Relaxed structures from a DFT study of interstitial H in amorphous In-Ga-Zn oxide (In:Ga:Zn = 2:2:1)

They can include metastable forms and reference structures, such as a clean host or a free molecule. Learned potentials proposed many of the starting structures, and made any amorphous part.

A periodic cell (Ga28HIn28O98Zn14, charge +1), relaxed in r2SCAN:
169
Lattice="12.9777 0 0 0 12.9777 0 0 0 12.9777" pbc="T T T"
O 5.297 5.7 0.119
O 7.776 7.866 0.13
Ga 9.246 10.834 0.059
Zn 4.934 3.691 0.407
Ga 6.159 11.052 0.372
Zn 2.162 2.446 0.54
In 3.311 6.438 0.482
In 10.856 5.251 0.592
In 12.641 10.097 0.615
Ga 9.585 7.957 0.661
O 5.932 12.831 0.681
O 9.422 3.804 0.767
O 1.817 9.888 0.757
O 10.269 9.635 1.135
O 12.719 12.309 1.103
O 9.084 0.8 1.185
O 3.366 1.072 1.152
O 4.708 10.112 1.162
O 7.797 10.864 1.218
In 6.489 6.86 1.483
Ga 0.494 6.778 1.59
O 12.487 8.281 1.767
O 9.745 6.633 1.941
O 12.365 5.35 1.995
O 4.53 7.348 2.128
O 1.67 3.231 2.237
In 7.28 0.216 2.256
O 2.102 6.237 2.282
In 9.651 2.454 2.383
O 4.698 3.65 2.353
O 11.732 2.489 2.59
O 7.16 5.259 2.608
Ga 1.998 10.263 2.55
Zn 3.877 0.18 2.726
Ga 0.027 3.834 2.769
Ga 4.846 9.105 2.76
Zn 8.22 9.91 2.92
O 0.21 10.49 2.925
O 7.536 2.237 2.998
O 6.815 8.439 2.988
Ga 12.593 12.273 2.97
Ga 6.373 3.698 3.111
Ga 3.143 3.324 3.327
In 11.419 9.302 3.378
O 2.718 11.741 3.389
O 2.942 8.99 3.491
O 10.988 11.564 3.541
O 5.598 0.035 3.644
In 8.932 5.817 3.597
O 8.094 11.808 3.764
In 3.194 6.714 3.929
O 9.49 3.902 4.129
O 9.511 9.108 4.109
O 0.256 0.5 4.187
O 3.444 1.698 4.2
O 5.196 10.062 4.287
O 9.907 1.186 4.41
O -0.001 3.913 4.607
Ga 9.695 12.323 4.593
In 11.862 1.971 4.71
O 2.976 4.555 4.678
Zn 6.449 11.469 4.827
O 6.15 3.49 4.96
O 12.225 8.101 4.955
Zn 1.921 0.862 5.09
O 4.959 6.716 5.095
In 3.282 10.609 5.111
In 5.333 1.484 5.173
In 6.622 8.026 5.152
In 8.38 2.472 5.266
O 8.122 6.498 5.354
O 2.301 7.23 5.746
O 7.228 0.903 5.893
Zn 5.214 4.957 5.93
Ga 0.871 8.319 5.877
Zn 9.233 9.856 5.916
O 1.321 10.077 5.915
O 7.29 9.804 6.051
Ga 12.276 4.518 6.222
O 9.768 11.689 6.318
Ga 2.306 3.978 6.378
O 2.569 12.456 6.356
O 10.88 5.722 6.468
Ga 11.392 7.492 6.527
O 11.637 2.832 6.593
O 5.531 11.9 6.597
O 1.752 2.196 6.668
Zn 3.944 7.535 6.816
O 4.034 9.597 6.783
H 4.585 12.011 6.778
In 8.735 5.221 6.879
O 12.115 12.906 7.019
O 0.859 4.921 7.147
O 10.069 8.577 7.126
In 0.697 11.65 7.109
O 8.786 3.22 7.179
O 4.878 1.595 7.291
O 3.852 4.422 7.262
O 5.882 7.769 7.385
O 0.012 7.731 7.451
O 6.484 4.936 7.596
In 6.04 9.917 7.801
In 6.659 0.381 7.857
Ga 10.418 12.578 7.921
In 3.031 0.936 8.017
In 12.638 1.789 8.081
In 2.857 9.788 8.443
O 8.626 0.064 8.518
In 5.261 3.375 8.513
Ga 6.512 6.52 8.542
O 8.405 6.489 8.529
In 1.187 6.414 8.631
O 2.938 7.605 8.688
Ga 9.182 8.231 8.653
O 1.027 10.565 8.896
O 1.206 0.57 9.011
O 10.839 1.175 8.976
O 3.491 12 9.046
In 9.056 2.277 9.091
O 7.813 9.351 9.116
O 6.394 11.657 9.145
O 6.82 2.058 9.297
O 10.501 11.204 9.296
O 4.649 9.634 9.532
O 3.247 2.516 9.671
O 12.961 3.026 9.763
O 10.187 3.923 9.938
In 8.391 11.387 9.936
O 10.116 7.534 10.031
O 4.976 4.648 10.162
Zn 9.447 5.675 10.224
O 1.929 5.205 10.291
O 12.845 6.81 10.299
O 6.104 7.179 10.265
Zn 4.172 7.84 10.257
Ga 4.878 11.419 10.34
In 1.77 11.957 10.341
Zn 1.485 2.052 10.421
Ga 3.324 4.081 10.694
Ga 11.544 3.104 10.915
Ga 11.431 11.162 10.852
O 4.957 0.227 11.042
Ga 11.572 7.877 11.055
In 7.234 8.727 11.218
O 12.95 12.102 11.3
In 6.72 1.196 11.353
O 8.737 2.127 11.365
Zn 6.181 5.505 11.385
O 8.064 5.187 11.505
Ga 0.556 5.556 11.48
O 8.946 9.903 11.48
O 12.058 9.564 11.604
O 6.005 10.379 11.669
O 3.3 11.226 11.67
O 8.132 12.606 11.65
O 11.295 1.6 12.093
O 12.186 4.44 12.093
O 3.669 8.069 12.108
O 1.238 1.406 12.2
Ga 9.599 0.707 12.357
Ga 8.202 3.6 12.384
O 10.551 11.964 12.35
O 10.793 7.067 12.539
Ga 12.69 0.454 12.601
O 3.172 3.938 12.55
Zn 4.12 0.225 12.711
O 6.506 2.873 12.669
Ga 3.4 9.751 12.778
O 1.228 6.534 12.867

A periodic cell (Ga28HIn28O98Zn14, charge +1), relaxed in HSE06:
169
Lattice="12.9777 0 0 0 12.9777 0 0 0 12.9777" pbc="T T T"
O 5.27 5.718 0.122
O 7.77 7.852 0.135
Ga 9.261 10.802 0.065
Zn 4.921 3.697 0.401
Ga 6.172 11.037 0.383
Zn 2.16 2.423 0.539
In 3.318 6.494 0.501
In 10.866 5.24 0.588
In 12.653 10.088 0.621
Ga 9.58 7.931 0.668
O 5.921 12.794 0.744
O 9.425 3.81 0.756
O 1.82 9.909 0.766
O 10.272 9.604 1.126
O 12.697 12.292 1.091
O 9.066 0.814 1.182
O 3.362 1.058 1.162
O 4.712 10.102 1.162
O 7.812 10.838 1.209
In 6.477 6.869 1.488
Ga 0.501 6.778 1.589
O 12.508 8.288 1.778
O 9.75 6.61 1.946
O 12.38 5.345 1.97
O 4.539 7.363 2.137
O 1.667 3.239 2.237
In 7.275 0.233 2.271
O 2.116 6.281 2.285
In 9.641 2.46 2.368
O 4.698 3.643 2.351
O 11.712 2.508 2.586
O 7.146 5.266 2.598
Ga 1.997 10.272 2.561
Zn 3.88 0.186 2.746
Ga 0.025 3.835 2.765
Ga 4.841 9.118 2.772
Zn 8.222 9.911 2.928
O 0.209 10.498 2.926
O 7.534 2.247 2.985
O 6.809 8.44 3.006
Ga 12.585 12.278 2.962
Ga 6.369 3.699 3.103
Ga 3.141 3.328 3.324
In 11.437 9.306 3.389
O 2.718 11.74 3.404
O 2.947 8.999 3.491
O 10.989 11.569 3.537
In 8.917 5.794 3.581
O 5.604 0.073 3.671
O 8.089 11.821 3.759
In 3.194 6.718 3.942
O 9.469 3.893 4.109
O 9.534 9.127 4.103
O 0.24 0.519 4.17
O 3.445 1.713 4.211
O 5.182 10.095 4.281
O 9.906 1.19 4.415
O 12.945 3.927 4.596
Ga 9.696 12.325 4.585
In 11.852 1.987 4.69
O 2.961 4.564 4.667
Zn 6.435 11.49 4.82
O 6.151 3.499 4.947
O 12.228 8.111 4.97
Zn 1.913 0.865 5.093
O 4.963 6.728 5.095
In 3.274 10.607 5.115
In 5.329 1.513 5.186
In 6.634 8.008 5.154
In 8.386 2.476 5.264
O 8.13 6.48 5.339
O 2.308 7.251 5.74
O 7.218 0.944 5.908
Zn 5.24 4.97 5.932
Ga 0.872 8.322 5.887
Zn 9.235 9.847 5.92
O 1.321 10.076 5.915
O 7.289 9.769 6.053
Ga 12.295 4.508 6.236
O 9.763 11.688 6.305
Ga 2.321 3.977 6.377
O 2.559 12.453 6.361
O 10.897 5.715 6.478
Ga 11.398 7.486 6.534
O 11.683 2.811 6.587
O 5.562 11.89 6.609
O 1.776 2.199 6.661
Zn 3.942 7.557 6.82
O 4.036 9.616 6.79
H 4.619 12.003 6.783
In 8.75 5.237 6.88
O 0.88 4.932 7.144
O 10.074 8.564 7.134
In 0.713 11.637 7.117
O 12.12 12.859 7.057
O 8.806 3.243 7.161
O 3.876 4.406 7.242
O 4.878 1.585 7.3
O 5.877 7.768 7.395
O 0.018 7.719 7.453
O 6.494 4.944 7.606
In 6.054 9.91 7.802
In 6.663 0.376 7.854
Ga 10.403 12.554 7.92
In 3.026 0.939 8.013
In 12.618 1.749 8.09
O 8.613 0.046 8.513
In 5.266 3.378 8.5
Ga 6.521 6.528 8.546
O 8.411 6.495 8.523
In 2.881 9.8 8.454
In 1.191 6.42 8.642
O 2.929 7.618 8.695
Ga 9.191 8.235 8.666
O 10.807 1.167 8.942
O 1.057 10.559 8.892
O 1.21 0.562 9.005
In 9.059 2.284 9.069
O 7.816 9.342 9.125
O 6.394 11.65 9.144
O 3.492 12.011 9.058
O 6.833 2.067 9.269
O 10.48 11.201 9.312
O 4.659 9.642 9.531
O 3.237 2.508 9.655
O 12.937 2.989 9.756
O 10.18 3.914 9.934
In 8.377 11.395 9.946
O 10.136 7.524 10.025
O 4.974 4.631 10.152
Zn 9.44 5.669 10.224
O 1.918 5.185 10.28
O 12.87 6.828 10.319
O 6.107 7.181 10.27
Zn 4.175 7.855 10.263
Ga 4.881 11.431 10.342
In 1.766 11.953 10.334
Zn 1.476 2.042 10.418
Ga 3.323 4.065 10.679
Ga 11.535 3.097 10.915
Ga 11.418 11.155 10.861
O 4.987 0.223 11.067
Ga 11.575 7.87 11.066
In 7.222 8.732 11.225
In 6.727 1.229 11.308
O 12.942 12.093 11.282
O 8.736 2.137 11.355
Zn 6.166 5.5 11.386
O 8.052 5.184 11.499
Ga 0.567 5.552 11.482
O 8.921 9.908 11.477
O 12.041 9.561 11.623
O 8.111 12.634 11.629
O 5.997 10.371 11.681
O 3.291 11.231 11.66
O 11.281 1.585 12.081
O 12.18 4.445 12.075
O 3.647 8.092 12.11
O 1.214 1.398 12.198
O 10.524 11.96 12.343
Ga 9.576 0.704 12.354
Ga 8.201 3.602 12.376
O 3.176 3.878 12.518
O 10.787 7.051 12.541
Ga 12.676 0.439 12.587
O 6.5 2.885 12.639
Zn 4.153 0.217 12.739
Ga 3.399 9.774 12.782
O 1.248 6.51 12.876

A periodic cell (Ga28In28O98Zn14), relaxed in r2SCAN:
168
Lattice="12.9777 0 0 0 12.9777 0 0 0 12.9777" pbc="T T T"
O 5.257 5.679 0.118
O 7.738 7.809 0.113
Ga 9.216 10.795 0.073
Ga 6.138 11.075 0.306
Zn 4.898 3.675 0.405
Zn 2.139 2.434 0.544
In 3.287 6.443 0.492
O 5.948 12.881 0.503
In 10.831 5.216 0.608
In 12.753 10.158 0.614
O 9.385 3.782 0.736
Ga 9.529 7.911 0.689
O 1.866 9.948 0.887
O 3.288 0.988 1.081
O 12.714 12.318 1.129
O 9.069 0.783 1.154
O 10.108 9.587 1.238
O 4.734 10.125 1.158
O 7.745 10.91 1.202
In 6.471 6.814 1.492
Ga 0.475 6.825 1.584
O 12.488 8.354 1.754
O 9.697 6.572 1.949
O 12.359 5.39 1.983
O 4.534 7.342 2.112
In 7.266 0.185 2.179
O 1.652 3.217 2.249
O 4.653 3.595 2.343
O 2.074 6.249 2.282
In 9.602 2.45 2.364
O 11.684 2.562 2.55
O 7.1 5.195 2.621
Zn 3.83 0.182 2.679
Ga 2.031 10.26 2.737
Ga 0.022 3.87 2.756
Ga 4.807 9.101 2.762
Zn 8.249 9.87 2.88
O 7.528 2.216 2.957
O 6.893 8.364 2.962
O 0.239 10.533 3.031
Ga 12.574 12.297 2.998
Ga 6.316 3.622 3.125
O 5.599 0.039 3.446
Ga 3.124 3.284 3.359
In 11.41 9.344 3.378
O 2.979 8.92 3.5
O 10.963 11.576 3.519
O 2.806 11.727 3.525
In 8.852 5.803 3.611
O 8.098 11.772 3.738
In 3.186 6.714 3.932
O 9.455 3.899 4.146
O 9.524 9.098 4.144
O 0.194 0.582 4.162
O 3.404 1.643 4.199
O 5.293 9.962 4.294
O 9.869 1.191 4.38
O 12.928 3.955 4.591
Ga 9.666 12.329 4.583
In 11.782 2.045 4.674
O 2.951 4.535 4.684
Zn 6.53 11.434 4.862
O 6.1 3.378 4.964
O 12.271 8.195 4.981
Zn 1.829 0.936 5.118
O 4.963 6.665 5.08
In 6.573 8.051 5.117
In 5.279 1.222 5.191
In 8.3 2.478 5.248
O 8.084 6.501 5.373
In 3.593 10.965 5.354
O 2.291 7.167 5.766
O 7.262 0.859 5.884
Zn 5.226 4.895 5.916
Ga 0.929 8.339 5.906
Zn 9.218 9.841 5.932
O 7.278 9.786 6.12
Ga 12.27 4.535 6.231
O 1.522 10.036 6.155
O 5.248 12.157 6.158
O 9.758 11.673 6.299
Ga 2.307 4.001 6.409
O 2.359 12.538 6.401
O 10.882 5.755 6.456
Ga 11.41 7.524 6.517
O 11.627 2.848 6.588
O 1.72 2.24 6.699
Zn 3.94 7.479 6.809
O 4.124 9.551 6.803
In 8.74 5.211 6.869
O 12.057 12.886 7.038
O 8.787 3.211 7.159
O 0.841 4.932 7.163
O 10.074 8.578 7.154
In 0.61 11.605 7.16
O 4.837 1.615 7.323
O 3.847 4.469 7.281
O 5.867 7.681 7.396
O 0.015 7.74 7.46
O 6.492 4.872 7.607
In 6.556 0.298 7.779
In 6.01 9.791 7.842
Ga 10.355 12.565 7.92
In 3.003 0.883 8.004
In 12.594 1.771 8.072
In 2.781 9.763 8.354
In 5.237 3.34 8.518
O 8.392 6.459 8.537
O 8.55 12.971 8.489
In 1.157 6.413 8.649
Ga 6.49 6.446 8.561
O 2.901 7.591 8.684
Ga 9.172 8.194 8.662
O 1.159 0.559 9.037
O 10.764 1.174 8.951
O 0.957 10.521 8.956
O 6.306 11.58 9.016
O 3.406 11.943 9.026
In 8.97 2.247 9.075
O 7.796 9.306 9.137
O 6.787 1.992 9.287
O 10.478 11.197 9.319
O 4.556 9.605 9.542
O 3.201 2.507 9.678
O 12.91 3.018 9.748
O 10.131 3.895 9.941
In 8.338 11.347 9.905
O 10.08 7.518 10.069
O 4.944 4.627 10.159
Zn 9.418 5.65 10.226
O 1.896 5.202 10.307
O 12.802 6.8 10.317
O 6.061 7.159 10.265
Zn 4.112 7.837 10.27
Ga 4.814 11.38 10.284
In 1.724 11.925 10.34
Zn 1.442 2.046 10.408
Ga 3.289 4.065 10.695
O 4.905 0.194 10.944
Ga 11.499 3.087 10.904
Ga 11.394 11.132 10.883
Ga 11.537 7.861 11.097
In 7.214 8.688 11.226
In 6.665 1.141 11.374
O 8.686 2.095 11.358
Zn 6.139 5.487 11.389
O 12.936 12.04 11.375
O 8.02 5.167 11.491
Ga 0.523 5.545 11.495
O 8.924 9.876 11.489
O 6.003 10.376 11.609
O 8.118 12.573 11.594
O 12.019 9.545 11.667
O 3.267 11.23 11.7
O 11.255 1.566 12.063
O 12.153 4.418 12.094
O 3.627 8.085 12.132
O 1.17 1.439 12.199
Ga 9.563 0.674 12.327
Ga 8.159 3.574 12.359
O 10.524 11.931 12.386
Zn 4.051 0.154 12.63
Ga 12.658 0.453 12.611
O 6.457 2.864 12.641
O 3.133 3.926 12.552
O 10.771 7.048 12.58
Ga 3.386 9.764 12.827
O 1.199 6.554 12.862

A periodic cell (Ga28HIn28O98Zn14, charge -1), relaxed in r2SCAN:
169
Lattice="12.9777 0 0 0 12.9777 0 0 0 12.9777" pbc="T T T"
O 5.261 5.596 0.1
O 7.783 7.7 0.124
Ga 9.239 10.703 0.126
In 3.277 6.284 0.391
Ga 6.144 10.913 0.381
Zn 2.024 2.58 0.517
Zn 4.795 3.477 0.519
In 10.891 5.168 0.631
In 12.614 10.046 0.628
O 9.507 3.654 0.656
Ga 9.554 7.804 0.768
O 1.786 9.86 0.762
O 5.817 12.606 0.931
O 9.05 0.671 1.146
O 3.616 1.605 1.067
O 4.621 10.008 1.052
O 12.686 12.26 1.134
O 10.287 9.515 1.155
O 7.761 10.618 1.227
In 6.483 6.59 1.504
Ga 0.5 6.804 1.575
O 12.506 8.296 1.828
O 12.421 5.362 2.016
O 9.808 6.435 1.972
In 9.755 2.298 2.25
O 2.152 6.357 2.229
O 4.6 7.344 2.199
In 7.256 0.307 2.316
O 1.599 3.251 2.263
O 4.554 3.992 2.428
O 7.176 4.849 2.437
Ga 2.016 10.475 2.493
Zn 3.889 0.455 2.714
O 11.706 2.555 2.678
Ga 4.713 9.125 2.68
Ga 0.01 3.882 2.871
O 5.609 1.44 3.026
O 7.493 7.615 3.04
Zn 7.988 9.691 2.979
O 0.237 10.514 3.006
Ga 12.596 12.287 3.019
O 7.908 2.289 3.099
Ga 6.256 3.342 3.068
O 2.574 12.079 3.148
Ga 3.094 3.35 3.34
In 11.372 9.36 3.376
O 10.957 11.604 3.518
In 8.671 5.826 3.601
O 3.109 9.418 3.563
O 6.05 9.682 3.764
O 7.999 11.915 3.77
In 3.328 6.52 3.888
O 9.488 9.27 4.149
O 0.15 0.559 4.237
O 3.289 1.776 4.279
O 9.921 1.186 4.495
Ga 9.638 12.322 4.583
O 12.926 3.911 4.696
O 9.413 4.191 4.725
O 2.807 4.568 4.689
O 4.903 12.286 4.666
In 11.778 2.02 4.841
O 6.137 3.393 4.964
O 12.241 8.195 4.958
Zn 6.546 11.324 5.022
O 5.027 6.632 5.105
In 6.711 7.955 5.081
In 3.298 11.052 5.101
Zn 1.776 0.994 5.153
In 5.235 1.35 5.176
In 8.303 2.46 5.28
O 8.197 6.568 5.515
O 2.39 7.339 5.561
Ga 0.954 8.396 5.761
O 7.178 0.827 5.861
Zn 5.343 4.886 5.945
O 1.415 10.148 5.907
Zn 9.268 9.849 5.987
O 7.328 9.739 6.086
Ga 12.334 4.553 6.335
O 9.753 11.701 6.325
Ga 2.312 3.974 6.424
O 2.354 12.563 6.402
Ga 11.486 7.574 6.561
O 4.177 9.743 6.592
O 11.641 2.897 6.735
In 8.957 5.094 6.737
O 11.035 5.804 6.679
Zn 4 7.619 6.688
O 1.669 2.239 6.788
H 6.033 11.7 6.827
O 12.065 12.929 7.048
In 0.585 11.61 7.109
O 3.902 4.328 7.219
O 0.931 4.997 7.188
O 10.174 8.639 7.223
O 4.854 1.484 7.329
O 8.726 3.121 7.264
O 0.147 7.844 7.389
O 5.878 7.75 7.385
O 6.486 4.851 7.615
In 6.656 0.261 7.819
In 6.107 9.88 7.83
In 3 0.882 8.048
Ga 10.386 12.569 7.953
In 12.645 1.774 8.16
In 2.935 9.868 8.25
In 5.278 3.308 8.491
O 8.467 6.38 8.463
Ga 6.575 6.462 8.463
O 8.615 0.018 8.566
In 1.212 6.524 8.634
O 2.976 7.665 8.563
Ga 9.184 8.126 8.639
O 1.052 10.492 8.829
O 3.493 11.967 9.042
O 1.182 0.513 9.085
O 10.843 1.134 9.053
In 9.054 2.237 9.113
O 7.839 9.282 9.121
O 6.785 1.97 9.271
O 10.494 11.174 9.315
O 6.385 11.633 9.251
O 4.658 9.602 9.45
O 3.201 2.459 9.739
O 0.008 2.972 9.863
O 10.2 3.87 9.987
In 8.375 11.316 9.974
O 4.94 4.563 10.147
O 9.99 7.485 10.136
Zn 9.373 5.585 10.207
O 6.131 7.109 10.212
Zn 4.204 7.825 10.164
O 1.921 5.269 10.257
O 12.764 6.783 10.259
In 1.738 11.831 10.315
Ga 4.849 11.322 10.38
Zn 1.485 1.938 10.512
Ga 3.267 4.079 10.656
Ga 11.396 11.095 10.88
Ga 11.533 3.047 10.972
Ga 11.497 7.816 11.094
O 4.941 0.102 11.167
In 6.699 1.149 11.239
In 7.289 8.604 11.239
O 12.932 12.03 11.323
O 8.694 2.062 11.353
Ga 0.519 5.542 11.441
Zn 6.12 5.45 11.361
O 7.99 5.063 11.482
O 8.952 9.855 11.497
O 3.232 11.004 11.54
O 12.045 9.501 11.608
O 6.012 10.253 11.667
O 8.059 12.548 11.672
O 3.618 7.935 12.025
O 11.255 1.522 12.127
O 12.225 4.377 12.129
Ga 9.545 0.612 12.322
O 1.2 1.352 12.307
Ga 8.131 3.514 12.419
O 10.507 11.879 12.378
O 3.066 4.06 12.53
Ga 12.653 0.377 12.622
O 10.823 7.006 12.605
O 6.439 2.74 12.704
Ga 3.321 9.606 12.711
O 1.167 6.536 12.834
Zn 4.309 0.414 12.863

A periodic cell (Ga28HIn28O98Zn14, charge -1), relaxed in HSE06:
169
Lattice="12.9777 0 0 0 12.9777 0 0 0 12.9777" pbc="T T T"
O 5.253 5.616 0.106
O 7.775 7.69 0.123
Ga 9.25 10.671 0.126
In 3.277 6.288 0.388
Ga 6.155 10.902 0.393
Zn 2.037 2.575 0.522
Zn 4.797 3.482 0.516
O 9.502 3.671 0.635
In 10.898 5.169 0.621
In 12.632 10.045 0.638
Ga 9.544 7.783 0.768
O 1.794 9.893 0.77
O 5.83 12.582 0.974
O 9.031 0.699 1.14
O 3.623 1.599 1.071
O 4.627 9.997 1.051
O 12.67 12.258 1.125
O 10.285 9.487 1.154
O 7.773 10.597 1.219
In 6.477 6.589 1.513
Ga 0.512 6.806 1.575
O 12.527 8.305 1.834
O 12.433 5.36 1.988
O 9.804 6.412 1.966
In 9.732 2.324 2.224
O 2.17 6.381 2.225
O 4.612 7.345 2.226
In 7.262 0.32 2.332
O 1.595 3.251 2.271
O 4.556 3.972 2.432
O 7.16 4.853 2.447
Ga 2.016 10.498 2.504
Zn 3.887 0.472 2.733
O 11.67 2.588 2.671
Ga 4.71 9.128 2.684
Ga 0.004 3.887 2.862
O 7.5 7.602 3.038
Zn 7.999 9.667 2.971
O 0.231 10.529 2.991
Ga 12.584 12.298 3.013
O 5.621 1.436 3.05
O 7.912 2.299 3.104
Ga 6.253 3.342 3.088
O 2.571 12.094 3.168
Ga 3.092 3.348 3.345
In 11.387 9.366 3.381
O 10.959 11.611 3.524
In 8.664 5.815 3.592
O 3.12 9.454 3.563
O 6.062 9.667 3.755
O 8 11.939 3.774
In 3.333 6.509 3.894
O 9.508 9.277 4.138
O 0.134 0.589 4.215
O 3.295 1.781 4.291
O 9.917 1.193 4.518
Ga 9.64 12.331 4.587
O 12.902 3.928 4.679
O 9.399 4.196 4.722
O 2.802 4.568 4.688
O 4.899 12.285 4.704
In 11.761 2.045 4.815
O 6.136 3.39 4.973
O 12.245 8.201 4.959
Zn 6.543 11.303 5
O 5.027 6.638 5.113
In 6.713 7.945 5.072
In 3.292 11.061 5.115
Zn 1.768 0.991 5.152
In 5.238 1.347 5.192
In 8.304 2.467 5.287
O 8.182 6.551 5.501
O 2.397 7.36 5.539
Ga 0.958 8.402 5.758
O 7.172 0.856 5.883
O 1.396 10.157 5.876
Zn 5.359 4.892 5.959
Zn 9.266 9.84 5.981
O 7.322 9.718 6.081
Ga 12.355 4.546 6.34
O 9.751 11.695 6.32
Ga 2.324 3.967 6.431
O 2.342 12.56 6.409
Ga 11.495 7.571 6.557
O 4.163 9.756 6.606
O 11.685 2.881 6.721
In 8.98 5.108 6.722
O 11.052 5.799 6.665
Zn 3.998 7.641 6.684
O 1.684 2.237 6.785
H 6.047 11.686 6.845
In 0.598 11.588 7.111
O 12.073 12.88 7.085
O 3.914 4.307 7.215
O 0.948 5.005 7.185
O 10.176 8.623 7.216
O 4.85 1.473 7.346
O 8.742 3.148 7.257
O 0.156 7.832 7.379
O 5.873 7.757 7.395
O 6.475 4.859 7.641
In 6.655 0.25 7.819
In 6.119 9.875 7.831
In 2.995 0.882 8.048
Ga 10.373 12.547 7.954
In 12.628 1.737 8.158
In 2.961 9.875 8.276
O 8.472 6.39 8.449
In 5.282 3.308 8.491
Ga 6.583 6.475 8.463
O 8.602 0 8.564
In 1.216 6.53 8.637
O 2.969 7.674 8.571
Ga 9.193 8.13 8.643
O 1.079 10.484 8.822
O 10.815 1.13 9.015
O 1.188 0.506 9.085
In 9.051 2.239 9.092
O 7.843 9.277 9.125
O 3.49 11.973 9.053
O 6.792 1.97 9.255
O 10.48 11.175 9.336
O 6.384 11.626 9.253
O 4.672 9.606 9.454
O 3.185 2.453 9.748
O 12.956 2.939 9.847
O 10.186 3.859 9.983
In 8.366 11.317 9.98
O 10.022 7.474 10.114
O 4.935 4.542 10.151
O 1.907 5.252 10.247
Zn 9.365 5.582 10.192
O 6.135 7.114 10.216
Zn 4.205 7.834 10.173
O 12.793 6.812 10.273
In 1.733 11.824 10.307
Ga 4.852 11.331 10.384
Zn 1.466 1.934 10.506
Ga 3.261 4.071 10.653
Ga 11.389 11.099 10.894
Ga 11.52 3.044 10.964
Ga 11.501 7.82 11.1
O 4.966 0.096 11.187
In 6.706 1.159 11.212
In 7.274 8.611 11.247
O 8.693 2.06 11.339
O 12.929 12.033 11.312
Zn 6.11 5.449 11.36
Ga 0.521 5.548 11.439
O 7.98 5.059 11.464
O 8.931 9.851 11.493
O 3.223 10.996 11.527
O 12.034 9.507 11.631
O 6.008 10.25 11.679
O 8.051 12.562 11.654
O 3.6 7.942 12.034
O 11.243 1.511 12.112
O 12.212 4.389 12.103
Ga 9.53 0.609 12.32
O 1.175 1.37 12.312
Ga 8.132 3.513 12.393
O 10.487 11.874 12.381
O 3.07 4.062 12.526
Ga 12.646 0.377 12.614
O 10.814 6.999 12.599
O 6.438 2.743 12.676
Ga 3.321 9.616 12.715
O 1.177 6.519 12.84
Zn 4.356 0.403 12.893
